Relaxed structures: P4/mmm TaRu(101) on F-43m CdTe(100)

6 cells of TaRu(101) on 4 of CdTe(100), with [10-1] along [01-1]; the film is strained by +1.5% and +1.1% in the plane and −1.4% along its normal. The learned potential PET-MAD placed the film on the substrate, for up to three pairs of terminations. DFT then relaxed up to 6 Å on each side of the interface, with the rest of the substrate held and the rest of the film rigid, and the same atoms of each slab alone.

The interface (28 Cd, 36 Ru, 36 Ta and 28 Te atoms), relaxed in r2SCAN+rVV10:
128
Lattice="0 9.2304 0 -9.2304 0 0 0 0 46.08" pbc="T T F"
Cd -6.926 2.304 6.66
Te -4.296 2.308 6.692
Te -0.323 2.311 6.696
Te -8.912 6.923 6.692
Te -4.938 6.926 6.696
Cd -2.311 6.919 6.66
Cd -4.615 0.003 8.376
Cd 0 0.001 8.372
Cd -4.615 4.616 8.372
Cd 0 4.618 8.376
Te -6.925 0.015 10.023
Te -6.922 4.602 10.022
Te -2.309 4.63 10.023
Te -2.307 9.217 10.022
Cd -6.923 2.308 11.648
Cd -2.308 2.308 11.648
Cd -6.923 6.923 11.648
Cd -2.308 6.923 11.648
Te -4.615 2.308 13.279
Te 0 2.308 13.279
Te -4.615 6.923 13.279
Te 0 6.923 13.279
Cd -4.615 0 14.911
Cd 0 0 14.911
Cd -4.615 4.615 14.911
Cd 0 4.615 14.911
Te -6.923 0 16.543
Te -2.308 0 16.543
Te -6.923 4.615 16.543
Te -2.308 4.615 16.543
Cd -6.923 2.308 18.174
Cd -2.308 2.308 18.174
Cd -6.923 6.923 18.174
Cd -2.308 6.923 18.174
Te -4.615 2.308 19.806
Te 0 2.308 19.806
Te -4.615 6.923 19.806
Te 0 6.923 19.806
Cd -4.615 0 21.438
Cd 0 0 21.438
Cd -4.615 4.615 21.438
Cd 0 4.615 21.438
Te -6.969 4.403 23.049
Te -2.354 0.191 23.051
Te -6.883 0.336 23.072
Te -2.268 4.257 23.068
Cd -2.255 6.841 24.076
Cd -6.871 6.982 24.078
Cd -3.053 0.729 25.835
Cd -7.667 3.848 25.833
Cd -6.159 0.639 25.945
Cd -1.543 3.943 25.943
Te -9.161 6.787 25.911
Te -4.545 7.021 25.911
Te -0.057 1.021 26.024
Te -4.67 3.554 26.022
Ta -3.659 5.317 28.083
Ta -8.273 8.487 28.084
Ru -1.58 0.771 28.337
Ta -8.309 2.296 28.296
Ta -3.694 2.277 28.297
Ru -6.194 3.803 28.336
Ta -8.359 5.391 28.278
Ta -3.744 8.413 28.279
Ru -6.091 6.943 28.418
Ru -1.476 6.861 28.417
Ru -5.934 0.699 28.577
Ru -1.319 3.874 28.576
Ru -8.473 0.72 30.336
Ru -3.857 3.852 30.336
Ta -5.97 5.408 30.439
Ru -8.367 6.92 30.381
Ru -3.752 6.883 30.381
Ta -1.355 8.395 30.438
Ru -3.613 0.729 30.55
Ru -8.228 3.843 30.549
Ta -5.969 2.23 30.57
Ta -1.354 2.343 30.57
Ta -1.416 5.37 30.633
Ta -6.031 8.432 30.634
Ru -1.262 0.729 32.647
Ru -5.876 3.842 32.648
Ta -8.017 2.108 32.724
Ta -3.402 2.463 32.724
Ta -3.37 5.269 32.705
Ta -7.936 5.51 32.705
Ta -3.321 8.291 32.705
Ta -7.986 8.533 32.705
Ru -5.586 6.901 32.833
Ru -0.972 6.9 32.833
Ru -5.487 0.729 32.882
Ru -0.871 3.841 32.882
Ru -7.726 0.747 34.971
Ru -3.111 0.747 34.971
Ta -5.418 2.285 34.971
Ta -0.803 2.285 34.971
Ru -7.726 3.824 34.971
Ru -3.111 3.824 34.971
Ta -5.418 5.362 34.971
Ta -0.803 5.362 34.971
Ru -7.726 6.901 34.971
Ru -3.111 6.901 34.971
Ta -5.418 8.439 34.971
Ta -0.803 8.439 34.971
Ru -5.359 0.749 37.2
Ru -0.744 0.749 37.2
Ta -7.675 2.286 37.234
Ta -3.06 2.286 37.234
Ru -5.359 3.826 37.2
Ru -0.744 3.826 37.2
Ta -7.675 5.363 37.234
Ta -3.06 5.363 37.234
Ru -5.359 6.902 37.2
Ru -0.744 6.902 37.2
Ta -7.675 8.44 37.234
Ta -3.06 8.44 37.234
Ru -7.662 0.748 39.244
Ru -3.047 0.748 39.244
Ru -7.662 3.825 39.244
Ru -3.047 3.825 39.244
Ru -7.662 6.902 39.244
Ru -3.047 6.902 39.244
Ta -5.37 2.288 39.43
Ta -0.754 2.288 39.43
Ta -5.37 5.365 39.43
Ta -0.754 5.365 39.43
Ta -5.37 8.442 39.43
Ta -0.754 8.442 39.43

The strained slab of P4/mmm TaRu(101) alone (36 Ru and 36 Ta atoms), relaxed in r2SCAN+rVV10:
72
Lattice="0 9.2304 0 -9.2304 0 0 0 0 25.6" pbc="T T F"
Ta -8.329 2.286 7.195
Ta -3.714 2.286 7.195
Ta -8.329 5.362 7.195
Ta -3.714 5.362 7.195
Ta -8.329 8.439 7.195
Ta -3.714 8.439 7.195
Ru -6.014 0.747 7.405
Ru -1.399 0.747 7.405
Ru -6.014 3.824 7.405
Ru -1.399 3.824 7.405
Ru -6.014 6.901 7.405
Ru -1.399 6.901 7.405
Ru -8.338 0.747 9.414
Ru -3.723 0.747 9.414
Ta -6.024 2.285 9.414
Ta -1.409 2.285 9.414
Ru -8.338 3.824 9.414
Ru -3.723 3.824 9.414
Ta -6.024 5.362 9.414
Ta -1.409 5.362 9.414
Ru -8.338 6.901 9.414
Ru -3.722 6.901 9.414
Ta -6.024 8.439 9.414
Ta -1.409 8.439 9.414
Ru -6.017 0.747 11.553
Ru -1.402 0.747 11.553
Ru -6.017 3.824 11.553
Ru -1.402 3.824 11.553
Ru -6.017 6.901 11.553
Ru -1.402 6.901 11.553
Ta -8.28 2.286 11.738
Ta -3.665 2.285 11.738
Ta -8.28 5.362 11.738
Ta -3.665 5.362 11.738
Ta -8.28 8.439 11.738
Ta -3.665 8.439 11.738
Ru -7.803 0.747 13.907
Ru -3.188 0.747 13.907
Ta -5.495 2.286 13.907
Ta -0.88 2.286 13.907
Ru -7.803 3.824 13.907
Ru -3.188 3.824 13.907
Ta -5.495 5.362 13.907
Ta -0.88 5.362 13.907
Ru -7.803 6.901 13.907
Ru -3.188 6.901 13.907
Ta -5.495 8.439 13.907
Ta -0.88 8.439 13.907
Ru -5.436 0.749 16.137
Ru -0.821 0.749 16.137
Ru -5.436 3.826 16.137
Ru -0.821 3.826 16.137
Ru -5.436 6.903 16.137
Ru -0.821 6.903 16.137
Ta -7.752 2.287 16.171
Ta -3.137 2.287 16.171
Ta -7.752 5.363 16.171
Ta -3.137 5.363 16.171
Ta -7.752 8.44 16.171
Ta -3.137 8.44 16.171
Ru -7.739 0.749 18.181
Ru -3.124 0.749 18.181
Ru -7.739 3.825 18.181
Ru -3.124 3.825 18.181
Ru -7.739 6.902 18.181
Ru -3.124 6.902 18.181
Ta -5.447 2.288 18.367
Ta -0.831 2.288 18.367
Ta -5.447 5.365 18.367
Ta -0.831 5.365 18.367
Ta -5.447 8.442 18.367
Ta -0.831 8.442 18.367

The interface (28 Cd, 36 Ru, 36 Ta and 28 Te atoms), relaxed in r2SCAN+rVV10:
128
Lattice="0 9.2304 0 -9.2304 0 0 0 0 48" pbc="T T F"
Te -0.024 2.299 6.509
Te -4.64 6.915 6.509
Cd -9.229 0.595 8.58
Cd -9.217 4.02 8.57
Cd -4.614 5.21 8.58
Cd -4.602 8.635 8.57
Te -6.919 0.006 10.094
Te -2.306 0.007 10.105
Te -6.921 4.622 10.105
Te -2.304 4.622 10.094
Cd -6.899 2.311 11.75
Cd -2.283 6.926 11.75
Cd -2.329 2.32 11.751
Cd -6.945 6.935 11.751
Te -4.615 2.308 13.372
Te 0 2.308 13.372
Te -4.615 6.923 13.372
Te 0 6.923 13.372
Cd -4.615 0 15.003
Cd 0 0 15.003
Cd -4.615 4.615 15.003
Cd 0 4.615 15.003
Te -6.923 0 16.635
Te -2.308 0 16.635
Te -6.923 4.615 16.635
Te -2.308 4.615 16.635
Cd -6.923 2.308 18.267
Cd -2.308 2.308 18.267
Cd -6.923 6.923 18.267
Cd -2.308 6.923 18.267
Te -4.615 2.308 19.899
Te 0 2.308 19.899
Te -4.615 6.923 19.899
Te 0 6.923 19.899
Cd -4.615 0 21.53
Cd 0 0 21.53
Cd -4.615 4.615 21.53
Cd 0 4.615 21.53
Te -6.923 0 23.162
Te -2.308 0 23.162
Te -6.923 4.615 23.162
Te -2.308 4.615 23.162
Cd -2.31 6.888 24.662
Cd -6.925 6.954 24.714
Cd -6.924 2.272 24.872
Cd -2.309 2.374 24.939
Te -4.586 6.896 26.251
Te -0.034 6.896 26.25
Te -9.175 2.363 26.623
Te -4.672 2.364 26.624
Cd -3.897 9.119 28.006
Cd -0.721 9.119 28.006
Cd -8.428 4.919 28.166
Cd -5.424 4.92 28.165
Te -2.311 4.765 28.435
Te -6.925 8.697 28.372
Ta -2.311 7.497 30.337
Ta -2.312 2.717 30.403
Ta -8.474 2.771 30.411
Ta -5.379 2.771 30.411
Ta -8.467 7.391 30.362
Ta -5.385 7.391 30.363
Ru -6.927 5.137 30.549
Ru -3.839 0.597 30.643
Ru -0.784 0.597 30.643
Ru -3.831 5.217 30.582
Ru -0.791 5.216 30.582
Ru -6.927 0.731 30.657
Ru -3.854 2.884 32.539
Ru -0.768 2.884 32.539
Ru -6.926 7.483 32.48
Ru -3.836 7.456 32.53
Ru -0.785 7.456 32.529
Ru -6.926 2.891 32.557
Ta -8.473 0.456 32.745
Ta -5.382 0.456 32.746
Ta -8.46 5.103 32.75
Ta -2.312 0.465 32.758
Ta -5.395 5.104 32.751
Ta -2.312 5.094 32.76
Ta -8.459 2.354 34.842
Ta -5.386 2.355 34.842
Ta -8.462 6.973 34.843
Ta -5.383 6.974 34.843
Ta -2.307 6.976 34.841
Ta -2.308 2.362 34.851
Ru -6.924 4.609 35.045
Ru -6.924 9.203 35.048
Ru -3.845 9.21 35.049
Ru -0.773 9.209 35.049
Ru -3.853 4.602 35.052
Ru -0.765 4.601 35.053
Ru -6.923 2.276 37.149
Ru -3.846 2.276 37.149
Ru -0.77 2.276 37.149
Ta -8.462 4.584 37.149
Ta -5.385 4.584 37.149
Ta -2.308 4.584 37.149
Ru -6.923 6.891 37.149
Ru -3.846 6.891 37.149
Ru -0.77 6.891 37.149
Ta -8.462 9.199 37.149
Ta -5.385 9.199 37.149
Ta -2.308 9.199 37.149
Ta -8.463 2.226 39.412
Ta -5.386 2.226 39.412
Ta -2.309 2.226 39.412
Ru -6.925 4.524 39.379
Ru -3.848 4.524 39.379
Ru -0.772 4.524 39.379
Ta -8.463 6.841 39.412
Ta -5.386 6.841 39.412
Ta -2.309 6.841 39.412
Ru -6.925 9.14 39.379
Ru -3.848 9.14 39.379
Ru -0.772 9.14 39.379
Ru -6.925 2.213 41.423
Ru -3.848 2.213 41.423
Ru -0.771 2.213 41.423
Ru -6.925 6.828 41.423
Ru -3.848 6.828 41.423
Ru -0.771 6.828 41.423
Ta -8.464 4.535 41.609
Ta -5.388 4.535 41.609
Ta -2.311 4.535 41.609
Ta -8.464 9.15 41.609
Ta -5.388 9.15 41.609
Ta -2.311 9.15 41.609
